Relaxed structures from a DFT study of the reaction O-SiMe3* + InMe3 → O-InMe2* + SiMe4 (inhibitor's displacement; following O-H* + SiMe3(NMe2) → O-SiMe3* + HNMe2; the grafted Si is bonded to one O of the surface) on α-cristobalite SiO2(101) with 4.9 single silanols per nm²

They can include metastable forms and reference structures, such as a clean host or a free molecule. Learned potentials proposed many of the starting structures, and made any amorphous part.

A slab (C6H33InO64Si33), relaxed in r2SCAN+rVV10 with the first 40 atoms held:
137
Lattice="12.8567 0 0 -2.0524 12.6918 0 0 0 27.5" pbc="T T F"
H 7.08 2.814 6
H 3.353 5.987 6
H -0.375 9.16 6
H 8.755 12.333 6
H 1.73 0.184 6.474
H 10.859 3.357 6.474
H 7.132 6.53 6.474
H 3.405 9.703 6.474
O 5.86 1.102 7.332
O 2.133 4.275 7.332
O 11.262 7.448 7.332
O 7.535 10.621 7.332
Si 6.589 2.542 7.355
Si 2.862 5.715 7.355
Si -0.866 8.888 7.355
Si 8.264 12.061 7.355
Si 2.254 0.294 7.843
O 9.266 0.518 7.774
Si 11.383 3.467 7.843
O 5.539 3.691 7.774
Si 7.656 6.64 7.843
O 1.812 6.864 7.774
Si 3.929 9.813 7.843
O 10.942 10.037 7.774
O 0 2.816 7.898
O 9.129 5.989 7.898
O 5.402 9.162 7.898
O 1.675 12.335 7.898
Si 5.232 0.017 8.345
O 2.383 1.84 8.29
Si 1.505 3.19 8.345
O 11.512 5.013 8.29
Si 10.634 6.363 8.345
O 7.785 8.186 8.29
Si 6.907 9.536 8.345
O 4.058 11.358 8.29
O 7.806 2.577 8.414
O 4.078 5.75 8.414
O 0.351 8.923 8.414
O 9.48 12.096 8.414
Si 1.654 8.067 8.848
Si 10.774 11.235 8.846
Si 9.108 1.72 8.854
O 10.41 2.675 8.864
Si 5.374 4.892 8.85
O 6.681 5.842 8.865
O 2.953 9.025 8.862
O -0.777 12.19 8.867
O 5.265 0.644 9.834
O 1.506 3.817 9.835
O 10.685 6.991 9.829
O 6.935 10.184 9.822
O 5.138 4.323 10.343
O 1.493 7.485 10.345
O 10.53 10.627 10.32
O 8.943 1.159 10.361
O 9.22 5.331 11.23
O 5.53 8.499 11.243
Si 4.619 0.408 11.292
O 0.129 2.164 11.34
Si 0.886 3.599 11.304
Si 10.02 6.736 11.272
Si 6.299 9.925 11.277
O 1.739 11.711 11.262
O 3.621 1.633 11.632
O 8.995 7.938 11.594
O 5.279 11.119 11.644
O -0.126 4.799 11.667
Si 11.074 10.793 11.832
Si 9.413 1.367 11.898
Si 5.686 4.509 11.854
Si 1.993 7.724 11.866
O 7.151 3.853 11.98
O -0.309 10.156 11.958
O 10.886 0.745 12.148
O 3.458 7.1 12.127
O 5.832 6.069 12.248
O 2.103 9.29 12.233
O -1.649 12.362 12.2
O 9.53 2.927 12.302
Si 8.664 4.29 12.342
Si 1.196 10.624 12.332
O 5.777 0.398 12.42
Si 12.446 1.047 12.376
O 2.076 3.634 12.399
O 11.169 6.745 12.411
Si 5.01 7.454 12.373
O 7.473 9.937 12.39
O 8.361 0.589 12.837
Si 3.388 2.764 12.765
Si -0.329 5.958 12.789
O 0.936 6.965 12.824
Si 8.773 9.047 12.756
O 10.065 10.021 12.834
Si 5.061 12.248 12.79
O 4.671 3.742 12.856
O 8.776 5.047 13.776
O 5.236 8.123 13.843
O 1.28 11.278 13.794
O -0.17 1.582 13.915
H 0.754 1.731 14.174
O 2.998 2.081 14.193
H 6.145 8.1 14.177
O 8.429 8.296 14.158
O 4.843 11.569 14.243
O -0.541 5.339 14.271
H 8.753 7.391 14.254
H 5.073 10.639 14.335
H 8.398 11.849 14.305
H 3.542 1.355 14.515
H 9.102 4.513 14.52
H 0.243 5.196 14.807
H 10.638 3.589 15.079
H 1.533 8.4 15.08
H -1.13 9.801 15.146
H 9.152 2.569 15.16
H 3.052 9.259 15.333
Si 1.116 10.817 15.387
H -1.249 11.535 15.441
C 8.494 11.898 15.391
C 2.008 9.205 15.647
C 10.062 2.88 15.677
C -0.703 10.628 15.719
H 9.109 11.065 15.729
H 7.491 11.798 15.811
In 11.364 1.14 15.949
H 2.858 12.448 16.003
H 3.29 0.393 16.404
C 1.868 12.191 16.391
H 1.018 2.054 16.629
H 9.802 3.34 16.632
H 1.99 8.92 16.702
H -0.905 10.438 16.776
C 0.294 1.432 17.163
H 0.776 0.487 17.415
H 1.994 11.889 17.433
H 0.044 1.948 18.091

A slab (C6H33InO64Si33), relaxed in r2SCAN+rVV10 with the first 40 atoms held:
137
Lattice="12.8567 0 0 -2.0524 12.6918 0 0 0 27.5" pbc="T T F"
H 7.08 2.814 6
H 3.353 5.987 6
H -0.375 9.16 6
H 8.755 12.333 6
H 1.73 0.184 6.474
H 10.859 3.357 6.474
H 7.132 6.53 6.474
H 3.405 9.703 6.474
O 5.86 1.102 7.332
O 2.133 4.275 7.332
O 11.262 7.448 7.332
O 7.535 10.621 7.332
Si 6.589 2.542 7.355
Si 2.862 5.715 7.355
Si -0.866 8.888 7.355
Si 8.264 12.061 7.355
Si 2.254 0.294 7.843
O 9.266 0.518 7.774
Si 11.383 3.467 7.843
O 5.539 3.691 7.774
Si 7.656 6.64 7.843
O 1.812 6.864 7.774
Si 3.929 9.813 7.843
O 10.942 10.037 7.774
O 0 2.816 7.898
O 9.129 5.989 7.898
O 5.402 9.162 7.898
O 1.675 12.335 7.898
Si 5.232 0.017 8.345
O 2.383 1.84 8.29
Si 1.505 3.19 8.345
O 11.512 5.013 8.29
Si 10.634 6.363 8.345
O 7.785 8.186 8.29
Si 6.907 9.536 8.345
O 4.058 11.358 8.29
O 7.806 2.577 8.414
O 4.078 5.75 8.414
O 0.351 8.923 8.414
O 9.48 12.096 8.414
Si 9.103 1.718 8.849
O 10.409 2.671 8.865
Si 5.381 4.895 8.85
O 6.681 5.85 8.863
Si 1.651 8.066 8.851
O 2.952 9.022 8.863
Si 10.775 11.238 8.852
O -0.774 12.189 8.866
O 5.263 0.629 9.841
O 1.519 3.8 9.843
O 10.676 7.004 9.823
O 6.938 10.181 9.821
O 8.876 1.142 10.337
O 1.47 7.484 10.346
O 10.536 10.676 10.346
O 5.208 4.331 10.355
O 9.264 5.281 11.207
O 5.49 8.499 11.214
Si 4.636 0.376 11.303
O 0.118 2.118 11.292
Si 0.89 3.541 11.307
Si 10.014 6.715 11.259
Si 6.279 9.913 11.263
O 1.751 11.682 11.287
O 8.967 7.893 11.604
O 5.26 11.108 11.623
O 3.636 1.597 11.657
O -0.12 4.745 11.676
Si 9.407 1.314 11.855
Si 5.719 4.548 11.877
Si 1.958 7.694 11.876
Si 11.051 10.816 11.873
O 10.872 0.654 11.994
O -0.331 10.178 11.998
O 7.183 3.918 12.108
O 3.43 7.08 12.112
O 9.557 2.873 12.257
O 5.831 6.11 12.268
O 2.062 9.256 12.265
O -1.685 12.363 12.34
O 5.79 0.374 12.432
Si 12.39 1.058 12.372
O 2.078 3.562 12.41
Si 8.738 4.258 12.356
O 11.166 6.735 12.393
Si 4.971 7.473 12.362
O 7.446 9.905 12.382
Si 1.185 10.61 12.362
Si 8.747 9.02 12.747
O 8.375 0.555 12.834
Si 3.428 2.756 12.758
O 4.668 3.78 12.834
Si -0.356 5.909 12.78
O 0.909 6.913 12.825
O 10.034 9.997 12.832
Si 5.075 12.22 12.793
O 12.528 1.812 13.799
O 8.96 4.959 13.812
O 5.167 8.184 13.819
O 1.298 11.262 13.829
O 3.245 2.07 14.241
H 9.847 4.877 14.188
O -0.697 5.283 14.24
H 6.067 8.168 14.173
O 8.396 8.3 14.165
O 4.915 11.512 14.238
H 3.513 1.146 14.33
H 8.722 7.403 14.296
H 4.871 10.55 14.25
H 2.379 5.193 14.394
H 12.604 1.338 14.63
H -0.038 4.715 14.652
H 1.506 8.287 15.015
H -1.13 9.734 15.099
H 3.036 9.116 15.29
Si 1.125 10.711 15.401
C 2.513 5.216 15.476
H -1.241 11.447 15.497
C 1.988 9.077 15.596
H 3.404 5.813 15.677
C -0.699 10.524 15.72
H 1.659 5.745 15.909
H 2.915 12.238 16.137
H 1.091 1.057 16.186
In 2.761 3.23 16.345
H 3.378 0.255 16.48
H 0.07 2.493 16.463
H 5.374 2.453 16.539
C 1.899 12.016 16.471
H 1.964 8.765 16.644
C 0.998 1.993 16.746
H -0.897 10.27 16.764
C 4.66 2.781 17.297
H 1.96 11.682 17.509
H 0.929 1.727 17.802
H 5.064 3.68 17.767
H 4.578 1.999 18.051

A slab (C6H33InO64Si33), relaxed in r2SCAN+rVV10 with the first 40 atoms held:
137
Lattice="12.8567 0 0 -2.0524 12.6918 0 0 0 27.5" pbc="T T F"
H 7.08 2.814 6
H 3.353 5.987 6
H -0.375 9.16 6
H 8.755 12.333 6
H 1.73 0.184 6.474
H 10.859 3.357 6.474
H 7.132 6.53 6.474
H 3.405 9.703 6.474
O 5.86 1.102 7.332
O 2.133 4.275 7.332
O 11.262 7.448 7.332
O 7.535 10.621 7.332
Si 6.589 2.542 7.355
Si 2.862 5.715 7.355
Si -0.866 8.888 7.355
Si 8.264 12.061 7.355
Si 2.254 0.294 7.843
O 9.266 0.518 7.774
Si 11.383 3.467 7.843
O 5.539 3.691 7.774
Si 7.656 6.64 7.843
O 1.812 6.864 7.774
Si 3.929 9.813 7.843
O 10.942 10.037 7.774
O 0 2.816 7.898
O 9.129 5.989 7.898
O 5.402 9.162 7.898
O 1.675 12.335 7.898
Si 5.232 0.017 8.345
O 2.383 1.84 8.29
Si 1.505 3.19 8.345
O 11.512 5.013 8.29
Si 10.634 6.363 8.345
O 7.785 8.186 8.29
Si 6.907 9.536 8.345
O 4.058 11.358 8.29
O 7.806 2.577 8.414
O 4.078 5.75 8.414
O 0.351 8.923 8.414
O 9.48 12.096 8.414
Si 9.109 1.723 8.848
Si 5.374 4.89 8.848
Si 1.653 8.066 8.849
Si 10.774 11.234 8.846
O 10.411 2.678 8.864
O 6.679 5.842 8.864
O 2.952 9.024 8.862
O -0.778 12.19 8.866
O 5.268 0.642 9.837
O 1.508 3.818 9.833
O 10.687 7 9.825
O 6.92 10.174 9.829
O 5.143 4.296 10.331
O 1.488 7.476 10.341
O 10.53 10.628 10.321
O 8.956 1.16 10.353
O 9.209 5.361 11.225
Si 4.615 0.404 11.292
Si 0.898 3.612 11.307
Si 10.023 6.757 11.271
O 5.523 8.53 11.31
Si 6.299 9.948 11.301
O 1.734 11.709 11.254
O 0.14 2.179 11.358
O 3.622 1.633 11.635
O 9.01 7.969 11.597
O -0.115 4.812 11.665
O 5.307 11.168 11.664
Si 5.703 4.499 11.836
Si 11.088 10.799 11.827
Si 9.44 1.394 11.879
Si 2.002 7.714 11.859
O -0.301 10.148 11.948
O 7.169 3.84 11.966
O 10.901 0.748 12.144
O 3.459 7.072 12.106
O 5.851 6.064 12.19
O 2.118 9.283 12.212
O -1.625 12.371 12.184
O 9.573 2.957 12.263
Si 8.676 4.301 12.326
Si 1.206 10.612 12.321
O 5.759 0.382 12.438
Si 12.462 1.047 12.375
O 2.093 3.649 12.396
O 11.171 6.754 12.411
Si 5.007 7.431 12.39
O 7.49 9.967 12.399
O 8.375 0.652 12.83
Si 3.401 2.773 12.763
Si -0.325 5.968 12.788
O 0.94 6.974 12.828
Si 8.787 9.073 12.761
O 10.078 10.05 12.844
Si 5.081 12.303 12.802
O 4.693 3.738 12.851
O 8.784 5.04 13.769
O 1.288 11.26 13.785
O -0.168 1.554 13.929
O 5.189 7.989 13.899
H 0.755 1.697 14.195
O 3.006 2.101 14.196
H 6.093 8.097 14.219
O 8.456 8.329 14.168
O -0.545 5.343 14.268
H 8.778 7.424 14.267
O 4.9 11.679 14.286
H 8.05 11.929 14.369
H 3.569 1.402 14.544
H 9.103 4.504 14.511
H 5.712 11.43 14.739
H 0.238 5.149 14.787
H 9.191 2.558 15.111
H 1.798 8.405 15.081
H -0.985 9.617 15.131
H 10.657 3.606 15.159
H 3.239 9.406 15.259
Si 1.186 10.781 15.378
C 8.39 11.891 15.405
H 9.05 11.034 15.531
H -1.229 11.321 15.511
C 2.219 9.257 15.62
C 10.07 2.852 15.688
C -0.61 10.448 15.735
In 11.363 1.105 15.933
H 2.811 12.526 15.989
H 7.522 11.755 16.059
H 3.201 0.375 16.363
C 1.835 12.215 16.371
H 1.028 1.946 16.658
H 9.752 3.253 16.652
H 2.269 8.985 16.678
H -0.771 10.192 16.785
C 0.299 1.298 17.153
H 0.769 0.333 17.342
H 1.968 11.938 17.42
H 0.059 1.756 18.114

A slab (C2H21InO64Si32), relaxed in r2SCAN+rVV10 with the first 40 atoms held:
120
Lattice="12.8567 0 0 -2.0524 12.6918 0 0 0 27.5" pbc="T T F"
H 7.08 2.814 6
H 3.353 5.987 6
H -0.375 9.16 6
H 8.755 12.333 6
H 1.73 0.184 6.474
H 10.859 3.357 6.474
H 7.132 6.53 6.474
H 3.405 9.703 6.474
O 5.86 1.102 7.332
O 2.133 4.275 7.332
O 11.262 7.448 7.332
O 7.535 10.621 7.332
Si 6.589 2.542 7.355
Si 2.862 5.715 7.355
Si -0.866 8.888 7.355
Si 8.264 12.061 7.355
Si 2.254 0.294 7.843
O 9.266 0.518 7.774
Si 11.383 3.467 7.843
O 5.539 3.691 7.774
Si 7.656 6.64 7.843
O 1.812 6.864 7.774
Si 3.929 9.813 7.843
O 10.942 10.037 7.774
O 0 2.816 7.898
O 9.129 5.989 7.898
O 5.402 9.162 7.898
O 1.675 12.335 7.898
Si 5.232 0.017 8.345
O 2.383 1.84 8.29
Si 1.505 3.19 8.345
O 11.512 5.013 8.29
Si 10.634 6.363 8.345
O 7.785 8.186 8.29
Si 6.907 9.536 8.345
O 4.058 11.358 8.29
O 7.806 2.577 8.414
O 4.078 5.75 8.414
O 0.351 8.923 8.414
O 9.48 12.096 8.414
Si 9.105 1.719 8.854
O 10.407 2.675 8.866
Si 5.376 4.892 8.859
O 6.681 5.845 8.865
Si 1.651 8.069 8.861
O 2.958 9.017 8.861
Si 10.777 11.238 8.853
O -0.776 12.193 8.863
O 5.276 0.641 9.829
O 1.517 3.83 9.824
O 10.645 6.994 9.829
O 6.951 10.177 9.819
O 10.552 10.67 10.348
O 8.909 1.153 10.357
O 5.175 4.341 10.368
O 1.46 7.549 10.381
Si 4.555 0.385 11.247
O 0.026 2.185 11.236
O 9.168 5.34 11.246
O 5.468 8.492 11.198
Si 6.248 9.912 11.235
O 1.701 11.678 11.198
Si 0.834 3.592 11.26
Si 9.961 6.755 11.264
O 3.567 1.628 11.536
O 5.215 11.119 11.534
O -0.164 4.818 11.59
O 8.944 7.968 11.589
Si 9.356 1.358 11.901
Si 5.607 4.534 11.92
Si 1.888 7.782 11.931
Si 11.03 10.878 11.883
O -0.363 10.263 12.108
O 10.829 0.771 12.173
O 7.088 3.953 12.18
O 3.366 7.184 12.198
O 9.44 2.92 12.298
O 5.696 6.098 12.325
O -1.717 12.447 12.258
O 5.708 0.383 12.401
Si 12.382 1.142 12.382
O 1.992 3.588 12.388
Si 8.639 4.317 12.397
O 11.111 6.774 12.401
Si 4.924 7.512 12.381
O 1.987 9.331 12.366
O 7.381 9.949 12.388
Si 1.158 10.736 12.433
Si 3.304 2.698 12.723
Si -0.408 5.929 12.746
Si 8.711 9.09 12.737
Si 4.992 12.224 12.688
O 8.3 0.536 12.823
O 4.563 3.713 12.848
O 0.84 6.95 12.848
O 9.969 10.096 12.832
O -0.222 1.833 13.839
O 5.222 8.28 13.799
O 1.357 11.543 13.791
O 8.885 5.018 13.85
H 3.152 0.924 14.064
O 2.951 1.877 14.082
H 6.134 8.204 14.119
O 8.347 8.356 14.148
H 5.019 10.448 14.057
O 4.727 11.376 14.09
H 0.692 1.789 14.156
H 9.794 4.979 14.179
O -0.743 5.182 14.156
H -0.399 4.289 14.276
H 8.704 7.472 14.293
H 2.433 8.643 15.035
In 2.701 11.308 15.402
H 5.399 1.243 15.473
C 2.763 9.227 15.893
C 4.986 0.575 16.229
H 3.772 8.92 16.162
H 4.028 0.978 16.554
H 2.1 9.03 16.735
H 5.664 0.538 17.08

A slab (C2H21InO64Si32), relaxed in r2SCAN+rVV10 with the first 40 atoms held:
120
Lattice="12.8567 0 0 -2.0524 12.6918 0 0 0 27.5" pbc="T T F"
H 7.08 2.814 6
H 3.353 5.987 6
H -0.375 9.16 6
H 8.755 12.333 6
H 1.73 0.184 6.474
H 10.859 3.357 6.474
H 7.132 6.53 6.474
H 3.405 9.703 6.474
O 5.86 1.102 7.332
O 2.133 4.275 7.332
O 11.262 7.448 7.332
O 7.535 10.621 7.332
Si 6.589 2.542 7.355
Si 2.862 5.715 7.355
Si -0.866 8.888 7.355
Si 8.264 12.061 7.355
Si 2.254 0.294 7.843
O 9.266 0.518 7.774
Si 11.383 3.467 7.843
O 5.539 3.691 7.774
Si 7.656 6.64 7.843
O 1.812 6.864 7.774
Si 3.929 9.813 7.843
O 10.942 10.037 7.774
O 0 2.816 7.898
O 9.129 5.989 7.898
O 5.402 9.162 7.898
O 1.675 12.335 7.898
Si 5.232 0.017 8.345
O 2.383 1.84 8.29
Si 1.505 3.19 8.345
O 11.512 5.013 8.29
Si 10.634 6.363 8.345
O 7.785 8.186 8.29
Si 6.907 9.536 8.345
O 4.058 11.358 8.29
O 7.806 2.577 8.414
O 4.078 5.75 8.414
O 0.351 8.923 8.414
O 9.48 12.096 8.414
Si 9.105 1.72 8.854
O 10.408 2.674 8.866
Si 5.375 4.893 8.86
O 6.681 5.844 8.866
Si 1.645 8.068 8.856
O 2.959 9.01 8.865
Si 10.78 11.239 8.851
O -0.775 12.195 8.862
O 5.286 0.635 9.832
O 1.533 3.836 9.82
O 10.644 6.994 9.829
O 6.967 10.143 9.835
O 10.571 10.673 10.346
O 8.912 1.157 10.36
O 5.168 4.355 10.375
O 1.398 7.543 10.363
O 0.053 2.165 11.206
O 9.18 5.33 11.243
O 5.501 8.469 11.25
O 1.769 11.622 11.202
Si 4.589 0.348 11.256
Si 0.853 3.574 11.252
Si 9.973 6.747 11.271
Si 6.304 9.879 11.272
O 3.577 1.568 11.56
O -0.156 4.783 11.594
O 8.962 7.955 11.619
O 5.273 11.093 11.561
Si 9.379 1.359 11.898
Si 5.606 4.518 11.928
Si 1.872 7.729 11.9
Si 11.066 10.882 11.875
O 10.855 0.769 12.15
O 3.344 7.077 12.054
O -0.327 10.256 12.088
O 7.094 3.944 12.158
O 9.453 2.919 12.306
O -1.673 12.451 12.253
O 5.748 0.357 12.403
Si 12.408 1.136 12.362
O 2.013 3.557 12.379
Si 8.642 4.313 12.391
O 5.669 6.07 12.391
O 11.133 6.746 12.396
Si 4.872 7.473 12.358
O 2.009 9.265 12.375
O 7.422 9.897 12.434
Si 1.201 10.686 12.429
Si 3.315 2.659 12.727
Si 5.039 12.211 12.697
O 8.336 0.533 12.832
Si -0.402 5.889 12.753
Si 8.781 9.072 12.789
O 10.005 10.123 12.826
O 4.58 3.665 12.85
O 0.855 6.903 12.854
O -0.208 1.847 13.813
O 8.848 5.02 13.846
O 5.038 8.309 13.759
O 1.404 11.487 13.791
H 3.15 0.905 14.083
H 0.702 1.797 14.142
O 2.951 1.858 14.096
H 5.103 10.455 14.076
O 4.779 11.373 14.109
H -0.446 4.219 14.242
H 9.755 5.037 14.183
O -0.73 5.137 14.16
O 8.654 8.369 14.237
H 8.522 7.415 14.257
H 4.661 7.929 14.557
H 2.567 8.633 15.088
H 5.446 1.251 15.433
In 2.761 11.318 15.385
C 2.832 9.246 15.949
C 5.048 0.588 16.202
H 3.821 8.98 16.326
H 4.095 0.991 16.543
H 2.11 9.055 16.742
H 5.743 0.556 17.04

A slab (C2H21InO64Si32), relaxed in r2SCAN+rVV10 with the first 40 atoms held:
120
Lattice="12.8567 0 0 -2.0524 12.6918 0 0 0 27.5" pbc="T T F"
H 7.08 2.814 6
H 3.353 5.987 6
H -0.375 9.16 6
H 8.755 12.333 6
H 1.73 0.184 6.474
H 10.859 3.357 6.474
H 7.132 6.53 6.474
H 3.405 9.703 6.474
O 5.86 1.102 7.332
O 2.133 4.275 7.332
O 11.262 7.448 7.332
O 7.535 10.621 7.332
Si 6.589 2.542 7.355
Si 2.862 5.715 7.355
Si -0.866 8.888 7.355
Si 8.264 12.061 7.355
Si 2.254 0.294 7.843
O 9.266 0.518 7.774
Si 11.383 3.467 7.843
O 5.539 3.691 7.774
Si 7.656 6.64 7.843
O 1.812 6.864 7.774
Si 3.929 9.813 7.843
O 10.942 10.037 7.774
O 0 2.816 7.898
O 9.129 5.989 7.898
O 5.402 9.162 7.898
O 1.675 12.335 7.898
Si 5.232 0.017 8.345
O 2.383 1.84 8.29
Si 1.505 3.19 8.345
O 11.512 5.013 8.29
Si 10.634 6.363 8.345
O 7.785 8.186 8.29
Si 6.907 9.536 8.345
O 4.058 11.358 8.29
O 7.806 2.577 8.414
O 4.078 5.75 8.414
O 0.351 8.923 8.414
O 9.48 12.096 8.414
Si 9.105 1.719 8.854
O 10.406 2.675 8.865
Si 5.376 4.891 8.86
O 6.681 5.845 8.865
Si 1.651 8.07 8.862
O 2.959 9.017 8.861
Si 10.777 11.237 8.852
O -0.777 12.193 8.863
O 5.281 0.646 9.826
O 1.512 3.831 9.824
O 10.641 6.996 9.828
O 6.949 10.178 9.818
O 10.549 10.662 10.342
O 8.915 1.146 10.356
O 5.177 4.337 10.368
O 1.465 7.561 10.387
Si 4.552 0.392 11.24
O 0.007 2.206 11.247
O 5.468 8.498 11.205
Si 6.245 9.919 11.234
O 1.696 11.687 11.183
Si 0.828 3.605 11.263
O 9.157 5.353 11.253
Si 9.954 6.766 11.264
O 3.564 1.637 11.519
O 5.212 11.127 11.529
O -0.155 4.843 11.592
O 8.941 7.984 11.586
Si 9.355 1.361 11.9
Si 5.603 4.531 11.922
Si 1.889 7.803 11.938
Si 11.028 10.884 11.875
O -0.366 10.268 12.102
O 10.825 0.773 12.19
O 7.085 3.958 12.191
O 3.363 7.201 12.213
O -1.716 12.456 12.228
O 9.438 2.926 12.281
O 5.685 6.097 12.321
O 5.701 0.388 12.397
Si 12.381 1.147 12.385
O 1.99 3.595 12.388
Si 8.638 4.321 12.4
O 11.105 6.789 12.4
Si 4.925 7.515 12.386
O 1.989 9.353 12.37
O 7.378 9.962 12.388
Si 1.152 10.754 12.424
Si 3.298 2.696 12.716
Si -0.41 5.952 12.747
Si 8.709 9.105 12.735
Si 4.986 12.231 12.685
O 8.292 0.545 12.821
O 4.56 3.707 12.849
O 9.968 10.11 12.831
O 0.834 6.977 12.853
O -0.205 1.811 13.849
O 5.238 8.275 13.806
O 1.341 11.58 13.772
O 8.896 5.009 13.856
H 3.129 0.902 14.029
H 0.717 1.777 14.145
O 2.937 1.859 14.064
H 6.157 8.205 14.111
O 8.339 8.374 14.147
H 5.023 10.456 14.056
O 4.719 11.38 14.084
H 9.811 4.979 14.171
O -0.757 5.212 14.157
H -0.36 4.35 14.322
H 8.725 7.507 14.316
H 1.935 8.755 15.198
H 5.358 1.267 15.354
In 2.682 11.333 15.39
H 3.625 8.8 15.723
C 2.642 9.248 15.865
C 5.06 0.605 16.167
H 4.157 1.007 16.624
H 5.854 0.577 16.914
H 2.327 9.094 16.896

A slab (C2H21InO64Si32), relaxed in r2SCAN+rVV10 with the first 40 atoms held:
120
Lattice="12.8567 0 0 -2.0524 12.6918 0 0 0 27.5" pbc="T T F"
H 7.08 2.814 6
H 3.353 5.987 6
H -0.375 9.16 6
H 8.755 12.333 6
H 1.73 0.184 6.474
H 10.859 3.357 6.474
H 7.132 6.53 6.474
H 3.405 9.703 6.474
O 5.86 1.102 7.332
O 2.133 4.275 7.332
O 11.262 7.448 7.332
O 7.535 10.621 7.332
Si 6.589 2.542 7.355
Si 2.862 5.715 7.355
Si -0.866 8.888 7.355
Si 8.264 12.061 7.355
Si 2.254 0.294 7.843
O 9.266 0.518 7.774
Si 11.383 3.467 7.843
O 5.539 3.691 7.774
Si 7.656 6.64 7.843
O 1.812 6.864 7.774
Si 3.929 9.813 7.843
O 10.942 10.037 7.774
O 0 2.816 7.898
O 9.129 5.989 7.898
O 5.402 9.162 7.898
O 1.675 12.335 7.898
Si 5.232 0.017 8.345
O 2.383 1.84 8.29
Si 1.505 3.19 8.345
O 11.512 5.013 8.29
Si 10.634 6.363 8.345
O 7.785 8.186 8.29
Si 6.907 9.536 8.345
O 4.058 11.358 8.29
O 7.806 2.577 8.414
O 4.078 5.75 8.414
O 0.351 8.923 8.414
O 9.48 12.096 8.414
Si 9.105 1.719 8.855
O 10.407 2.675 8.865
Si 5.376 4.891 8.859
O 6.681 5.845 8.865
Si 1.651 8.07 8.862
O 2.958 9.017 8.861
Si 10.777 11.237 8.853
O -0.777 12.193 8.863
O 5.284 0.644 9.826
O 1.51 3.828 9.825
O 10.644 6.995 9.828
O 6.949 10.178 9.819
O 10.552 10.662 10.344
O 8.91 1.152 10.359
O 5.171 4.339 10.367
O 1.464 7.56 10.386
Si 4.555 0.39 11.239
O 0.012 2.199 11.249
O 9.169 5.34 11.247
O 5.472 8.491 11.202
Si 6.248 9.914 11.236
O 1.696 11.685 11.185
Si 0.83 3.599 11.265
Si 9.958 6.758 11.263
O 3.566 1.635 11.514
O 5.212 11.119 11.534
O -0.155 4.834 11.599
O 8.939 7.97 11.584
Si 9.352 1.357 11.904
Si 5.603 4.53 11.92
Si 1.89 7.8 11.936
Si 11.029 10.878 11.878
O -0.363 10.268 12.107
O 10.823 0.769 12.183
O 7.086 3.954 12.177
O 3.365 7.197 12.207
O -1.72 12.449 12.239
O 9.436 2.919 12.3
O 5.688 6.094 12.324
O 5.702 0.384 12.397
Si 12.378 1.142 12.387
O 1.992 3.588 12.39
Si 8.637 4.318 12.396
O 11.107 6.784 12.4
Si 4.927 7.512 12.384
O 1.991 9.35 12.37
O 7.381 9.953 12.389
Si 1.156 10.752 12.427
Si 3.302 2.691 12.714
Si 8.71 9.091 12.734
Si 4.983 12.224 12.689
O 8.292 0.535 12.824
O 4.562 3.705 12.848
Si -0.408 5.948 12.75
O 9.97 10.096 12.829
O 0.837 6.974 12.852
O 8.881 5.022 13.848
O 5.236 8.275 13.803
O 1.35 11.579 13.776
O -0.217 1.807 13.851
H 3.126 0.884 14.007
O 2.949 1.844 14.058
H 6.153 8.203 14.112
O 8.349 8.353 14.143
H 5.016 10.449 14.057
O 4.711 11.373 14.087
H 0.701 1.767 14.157
H 9.788 4.98 14.181
O -0.75 5.215 14.165
H -0.351 4.355 14.332
H 8.701 7.466 14.283
H 1.96 8.698 15.13
In 2.668 11.289 15.407
H 3.621 8.757 15.738
C 2.628 9.192 15.834
H 4.402 1.265 15.918
H 6.094 0.784 16.138
C 5.058 0.5 16.326
H 2.265 9.024 16.848
H 4.908 0.434 17.403
